Relaxed surfaces of AlCu2 (P6122)

Miller indices refer to the conventional cell with roughly a = 4.5 Å, c = 12.7 Å. A slab's termination, or an adsorbate's site, needn't be the most stable one. Unless it was free, the lattice is the bulk crystal's, which may come from another functional.

A (0001) slab (6 Al and 12 Cu atoms), relaxed in r2SCAN:
18
Lattice="4.4878 0 0 -2.2439 3.8865 0 0 0 24.8011" pbc="T T F"
Al -0.601 3.868 6.943
Cu -0.623 1.299 7.114
Cu 1.625 2.597 7.082
Cu 3.051 0.112 9.232
Al 0.839 1.423 9.171
Cu -1.428 2.717 9.21
Cu 1.427 0.111 11.328
Al -0.824 1.433 11.328
Cu 1.433 2.702 11.354
Cu 0.62 1.294 13.447
Cu 2.861 2.595 13.474
Al 0.591 3.884 13.473
Cu 3.673 1.188 15.57
Al 1.431 2.449 15.63
Cu -0.823 3.765 15.592
Cu 0.808 1.18 17.719
Cu 0.808 3.776 17.687
Al -1.406 2.474 17.858

A (11-20) slab (30 Al and 60 Cu atoms), relaxed in r2SCAN:
90
Lattice="7.7731 0 0 0 12.7421 0 0 0 24.2061" pbc="T T F"
Al 0 6.371 7.211
Cu 2.581 6.387 7.27
Cu 5.192 6.355 7.27
Al 5.299 2.216 7.438
Al 2.474 10.526 7.438
Cu 0.082 2.099 7.501
Cu 2.685 2.081 7.473
Cu 7.691 10.643 7.501
Cu 5.088 10.661 7.473
Al 1.421 4.203 7.759
Al 6.352 8.539 7.759
Cu 3.947 4.259 7.872
Cu 6.585 4.29 7.856
Cu 1.188 8.452 7.856
Cu 3.826 8.483 7.872
Al 3.887 0 8.076
Cu 6.466 0.006 8.083
Cu 1.307 12.736 8.083
Cu 1.289 6.349 9.435
Al 3.887 6.371 9.355
Cu 6.484 6.393 9.435
Al 1.423 2.135 9.621
Cu 6.568 2.08 9.639
Al 6.35 10.607 9.621
Cu 1.205 10.662 9.639
Cu 3.97 2.124 9.671
Cu 3.803 10.618 9.671
Cu 0.088 4.235 10.101
Al 5.305 4.22 10.093
Cu 2.68 4.27 10.137
Al 2.468 8.522 10.093
Cu 5.093 8.472 10.137
Cu 7.685 8.508 10.101
Al 0 0 10.387
Cu 5.167 0.017 10.357
Cu 2.606 12.725 10.357
Cu 5.176 6.349 11.614
Al 0 6.371 11.583
Cu 2.598 6.393 11.614
Cu 0.095 2.138 11.844
Cu 7.679 10.604 11.844
Cu 2.691 2.097 11.851
Al 5.313 2.133 11.864
Al 2.46 10.609 11.864
Cu 5.082 10.645 11.851
Al 1.427 4.238 12.342
Al 6.346 8.504 12.342
Cu 3.981 4.233 12.362
Cu 6.577 4.274 12.355
Cu 1.196 8.468 12.355
Cu 3.792 8.509 12.362
Cu 1.289 0.022 12.592
Al 3.887 0 12.623
Cu 6.484 12.72 12.592
Cu 1.281 6.354 13.849
Al 3.887 6.371 13.819
Cu 6.492 6.388 13.849
Cu 3.975 2.136 14.105
Cu 6.567 2.101 14.069
Al 1.418 2.151 14.113
Cu 1.206 10.641 14.069
Cu 3.798 10.606 14.105
Al 6.355 10.591 14.113
Cu 0.083 4.247 14.535
Cu 7.69 8.495 14.535
Al 5.31 4.236 14.585
Cu 2.682 4.291 14.567
Al 2.463 8.506 14.585
Cu 5.091 8.451 14.567
Cu 5.176 0.022 14.771
Cu 2.597 12.72 14.771
Al 0 0 14.851
Al 0 6.371 16.13
Cu 2.58 6.365 16.123
Cu 5.193 6.377 16.123
Cu 0.06 2.112 16.334
Cu 7.713 10.63 16.334
Cu 2.699 2.081 16.35
Al 5.307 2.168 16.447
Al 2.466 10.574 16.447
Cu 5.074 10.661 16.35
Cu 3.968 4.272 16.705
Cu 6.571 4.29 16.734
Cu 1.202 8.452 16.734
Cu 3.805 8.47 16.705
Al 1.412 4.155 16.768
Al 6.361 8.587 16.768
Cu 1.306 0.016 16.936
Cu 6.467 12.726 16.936
Al 3.887 0 16.995

A (11-22) slab (30 Al and 60 Cu atoms), relaxed in r2SCAN:
90
Lattice="7.7731 0 0 0 13.5093 0 0 0 23.9134" pbc="T T F"
Al 3.916 0.151 7.209
Cu 1.335 0.245 7.308
Cu 6.513 0.244 7.28
Cu 0.097 2.404 7.316
Cu 2.712 2.358 7.268
Al 5.312 2.493 7.276
Al 2.44 9.05 7.602
Cu 5.041 9.081 7.738
Al 6.321 11.224 7.678
Cu 7.655 9.122 7.768
Cu 1.19 11.257 7.836
Cu 3.755 11.213 7.87
Al 1.432 4.321 8.175
Al 0.011 6.614 8.163
Cu 3.969 4.327 8.291
Cu 6.597 4.393 8.274
Cu 2.594 6.587 8.305
Cu 5.193 6.565 8.281
Al 1.432 1.731 9.34
Cu 2.612 12.927 9.306
Al 7.769 12.909 9.318
Cu 5.181 12.966 9.312
Cu 3.981 1.697 9.373
Cu 6.577 1.678 9.353
Cu 3.779 8.298 9.729
Al 6.338 8.284 9.738
Cu 1.184 8.263 9.755
Al 2.445 10.443 9.976
Cu 5.088 10.513 9.973
Cu 7.663 10.455 9.994
Al 3.895 5.831 10.336
Cu 0.096 3.567 10.392
Cu 2.692 3.604 10.44
Al 5.313 3.561 10.385
Cu 1.293 5.785 10.384
Cu 6.503 5.82 10.39
Cu 2.695 0.92 11.397
Cu 0.094 0.963 11.409
Al 5.311 0.962 11.426
Cu 1.29 12.23 11.42
Al 3.888 12.191 11.445
Cu 6.485 12.196 11.394
Cu 5.071 7.512 11.815
Al 2.456 7.57 11.821
Cu 7.682 7.571 11.832
Cu 3.796 9.711 12.081
Al 6.343 9.712 12.092
Cu 1.184 9.771 12.098
Al 1.425 2.811 12.487
Cu 3.981 2.81 12.504
Cu 6.582 2.853 12.517
Al 0.002 5.091 12.469
Cu 2.598 5.086 12.519
Cu 5.177 5.052 12.494
Al 1.427 0.212 13.528
Cu 3.982 0.206 13.522
Cu 6.578 0.169 13.474
Cu 2.617 11.462 13.524
Cu 5.18 11.498 13.53
Al 0.008 11.451 13.577
Cu 1.202 6.769 13.941
Cu 3.776 6.828 13.92
Al 6.331 6.839 13.938
Al 2.451 8.998 14.176
Cu 5.07 9.019 14.159
Cu 7.665 8.985 14.184
Cu 0.095 2.076 14.54
Al 5.318 2.042 14.573
Cu 2.691 2.095 14.56
Cu 1.295 4.316 14.602
Al 3.882 4.373 14.596
Cu 6.499 4.355 14.607
Cu 1.306 10.718 15.632
Cu 6.481 10.695 15.609
Cu 2.71 12.889 15.64
Cu 0.082 12.955 15.622
Al 5.318 12.961 15.738
Al 3.897 10.668 15.75
Cu 7.642 6.07 16.043
Cu 5.076 6.025 16.078
Cu 3.768 8.16 16.146
Al 2.434 6.059 16.235
Cu 1.154 8.201 16.175
Al 6.326 8.232 16.311
Al 1.426 1.28 16.637
Cu 3.984 1.368 16.598
Cu 6.599 1.415 16.645
Cu 2.626 3.529 16.634
Cu 5.221 3.528 16.606
Al 0.03 3.622 16.704

A (11-21) slab (30 Al and 60 Cu atoms), relaxed in r2SCAN with the first 33 atoms held:
90
Lattice="7.7731 0 0 3.8865 12.9382 0 0 0 24.6984" pbc="T T F"
Cu 6.484 11.856 10.449
Al 3.887 5.396 10.519
Al 3.887 11.871 10.488
Cu 9.062 11.898 10.457
Cu 6.484 5.411 10.559
Cu 9.062 5.369 10.551
Cu 7.887 3.137 10.981
Cu 2.711 3.177 10.999
Al 5.33 3.16 10.972
Cu 3.773 9.516 11.493
Al 6.329 9.535 11.509
Cu 8.948 9.56 11.49
Al 2.443 7.343 11.709
Cu 5.062 7.318 11.728
Cu 7.659 7.362 11.725
Cu 2.711 0.762 12.219
Al 5.33 0.779 12.246
Cu 7.887 0.803 12.237
Al 7.773 5.007 12.729
Cu 5.176 11.509 12.666
Al 7.773 11.482 12.698
Cu 10.37 11.467 12.659
Cu 2.597 5.022 12.769
Cu 5.176 4.98 12.761
Cu 4.001 2.748 13.191
Al 1.444 2.771 13.182
Cu 6.598 2.788 13.209
Cu 7.659 9.127 13.703
Al 10.216 9.145 13.719
Cu 5.062 9.171 13.7
Cu 8.948 6.929 13.938
Cu 3.773 6.973 13.935
Al 6.329 6.954 13.919
Al 6.32 10.22 7.139
Cu 3.763 10.278 7.225
Cu 8.965 10.284 7.21
Al 2.443 8.09 7.251
Cu 5.021 8.103 7.387
Cu 7.66 8.153 7.398
Cu 2.697 1.5 7.95
Al 5.322 1.636 7.93
Cu 7.871 1.522 7.981
Al 7.789 5.793 8.237
Cu 5.189 12.263 8.198
Al 7.779 12.266 8.186
Cu 10.351 12.28 8.203
Cu 2.607 5.803 8.379
Cu 5.192 5.763 8.369
Al 1.436 3.554 8.625
Cu 3.971 3.566 8.75
Cu 6.612 3.618 8.746
Al 10.225 9.912 9.325
Cu 7.657 9.918 9.369
Cu 5.076 9.962 9.353
Cu 3.771 7.739 9.518
Al 6.334 7.728 9.491
Cu 8.954 7.713 9.536
Cu 6.582 1.138 10.072
Al 1.436 1.175 10.058
Cu 3.998 1.17 10.099
Cu 6.57 0.348 14.442
Al 1.423 0.381 14.488
Cu 3.988 0.377 14.49
Cu 6.481 11.072 14.8
Cu 9.055 11.114 14.812
Al 3.882 11.084 14.884
Al 3.875 4.64 14.951
Cu 6.499 4.624 14.965
Cu 9.064 4.603 14.977
Cu 2.691 2.392 15.327
Al 5.32 2.352 15.344
Cu 7.877 2.374 15.312
Cu 3.802 8.726 15.942
Cu 8.95 8.756 15.95
Cu 5.077 6.505 16.13
Cu 7.67 6.556 16.09
Al 6.328 8.689 16.059
Al 2.457 6.619 16.265
Cu 3.957 12.934 16.686
Cu 6.584 12.895 16.695
Al 5.325 0.015 16.826
Cu 5.184 10.747 16.934
Cu 10.352 10.704 16.927
Al 7.774 10.718 16.984
Cu 2.611 4.181 17.116
Cu 5.21 4.162 17.089
Al 7.784 4.272 17.177
Cu 3.977 2.034 17.45
Al 1.414 1.952 17.495
Cu 6.593 2.083 17.485
